Relaxed structures: Fm-3m RbCl(110) on Im-3 IrSb3(110)

2 cells of RbCl(110) on 1 of IrSb3(110), with [1-12] along [1-1-1]; the film is strained by +0.2% and +0.2% in the plane and −0.1% along its normal. The learned potential PET-MAD placed the film on the substrate, for up to three pairs of terminations. DFT then relaxed up to 6 Å on each side of the interface, with the rest of the substrate held and the rest of the film rigid, and the same atoms of each slab alone.

The interface (16 Cl, 16 Ir, 16 Rb and 48 Sb atoms), relaxed in r2SCAN+rVV10:
96
Lattice="8.0458 0 0 -2.682 7.5857 0 0 0 57.6" pbc="T T F"
Ir 3.998 0.118 6.884
Sb 2.631 2.128 7.506
Sb 4.612 4.264 7.571
Sb 0.064 5.656 7.664
Sb 5.437 0.147 8.901
Sb 6.89 2.585 8.862
Sb -1.616 6.848 9.713
Ir 1.307 1.918 9.795
Sb 1.706 4.518 9.841
Ir 4.064 5.663 9.813
Sb 3.611 1.348 10.898
Sb 5.259 3.674 10.971
Sb 0.048 5.654 11.871
Sb 0.039 1.798 12.117
Sb 3.682 6.95 12.117
Ir 4.023 0 13.123
Ir -1.341 3.793 13.123
Sb 1.682 0.636 14.13
Sb 5.325 5.788 14.13
Sb 5.325 1.924 14.348
Sb 0.039 3.919 15.354
Sb 1.682 6.243 15.354
Ir 1.341 1.896 16.408
Sb 3.682 3.086 16.361
Ir 4.023 5.689 16.408
Sb 7.046 0.707 16.455
Sb -1.682 5.136 17.462
Sb -0.039 7.46 17.462
Sb 5.403 1.869 18.468
Sb 1 3.157 18.686
Sb 2.721 5.591 18.686
Ir 4.023 0 19.693
Ir -1.341 3.793 19.693
Sb 2.643 1.995 20.699
Sb 4.364 4.429 20.699
Sb -0.039 5.717 20.917
Sb 5.403 0.126 21.924
Sb 7.046 2.45 21.924
Sb -1.682 6.879 22.93
Ir 1.341 1.896 22.977
Sb 1.682 4.5 23.025
Ir 4.023 5.689 22.977
Sb 3.682 1.343 24.031
Sb 5.325 3.667 24.031
Sb 0.039 5.662 25.037
Sb 0.039 1.798 25.256
Sb 3.682 6.95 25.256
Ir 4.023 0 26.262
Ir -1.341 3.793 26.262
Sb 1.673 0.631 27.296
Sb 5.329 5.801 27.292
Sb 5.305 1.935 27.501
Sb 1.694 6.186 28.41
Sb 0.023 3.859 28.514
Sb 3.653 3.128 29.518
Ir 1.335 1.879 29.612
Ir 3.969 5.726 29.581
Sb 6.981 0.757 29.693
Sb 0.097 7.321 30.528
Sb -1.705 5.102 30.615
Sb 5.222 2.003 31.669
Sb 2.42 5.803 31.753
Sb 0.988 3.161 31.908
Ir 6.689 3.807 32.758
Rb -0.038 0.158 33.942
Cl -0.321 5.617 34.256
Rb 3.057 4.037 34.779
Cl 5.957 2.557 34.862
Rb 4.279 0.435 36.777
Cl 4.269 6.196 36.829
Cl 1.632 2.289 36.944
Rb -0.998 4.332 37.076
Rb 0.284 0.495 39.22
Cl 5.648 2.391 39.22
Rb 2.966 4.287 39.22
Cl 0.284 6.184 39.22
Rb 4.307 0.495 41.535
Cl 1.625 2.391 41.535
Rb -1.057 4.287 41.535
Cl 4.307 6.184 41.535
Rb 0.284 0.495 43.849
Cl 5.648 2.391 43.849
Rb 2.966 4.287 43.849
Cl 0.284 6.184 43.849
Rb 4.307 0.495 46.164
Cl 1.625 2.391 46.164
Rb -1.057 4.287 46.164
Cl 4.307 6.184 46.164
Rb 0.29 0.496 48.506
Cl 5.649 2.39 48.538
Rb 2.972 4.289 48.506
Cl 0.285 6.182 48.538
Rb 4.306 0.493 50.716
Cl 1.629 2.393 50.722
Rb -1.058 4.285 50.716
Cl 4.311 6.186 50.722

The strained slab of Fm-3m RbCl(110) alone (16 Cl and 16 Rb atoms), relaxed in r2SCAN+rVV10:
32
Lattice="8.0458 0 0 -2.682 7.5857 0 0 0 30.24" pbc="T T F"
Rb 0.259 0.477 7.119
Cl 5.621 2.379 7.088
Rb 2.945 4.269 7.116
Cl 0.263 6.176 7.081
Rb 4.283 0.481 9.296
Cl 1.598 2.376 9.304
Rb -1.076 4.276 9.302
Cl 4.284 6.167 9.299
Rb 0.249 0.485 11.656
Cl 5.612 2.381 11.656
Rb 2.931 4.278 11.656
Cl 0.249 6.174 11.656
Rb 4.272 0.485 13.971
Cl 1.59 2.381 13.971
Rb -1.092 4.278 13.971
Cl 4.272 6.174 13.971
Rb 0.249 0.485 16.286
Cl 5.612 2.381 16.286
Rb 2.931 4.278 16.286
Cl 0.249 6.174 16.286
Rb 4.272 0.485 18.601
Cl 1.59 2.381 18.601
Rb -1.092 4.278 18.601
Cl 4.272 6.174 18.601
Rb 0.255 0.486 20.943
Rb 2.937 4.279 20.943
Cl 5.614 2.38 20.974
Cl 0.25 6.172 20.974
Rb 4.271 0.483 23.153
Cl 1.594 2.383 23.159
Rb -1.093 4.276 23.153
Cl 4.276 6.176 23.159
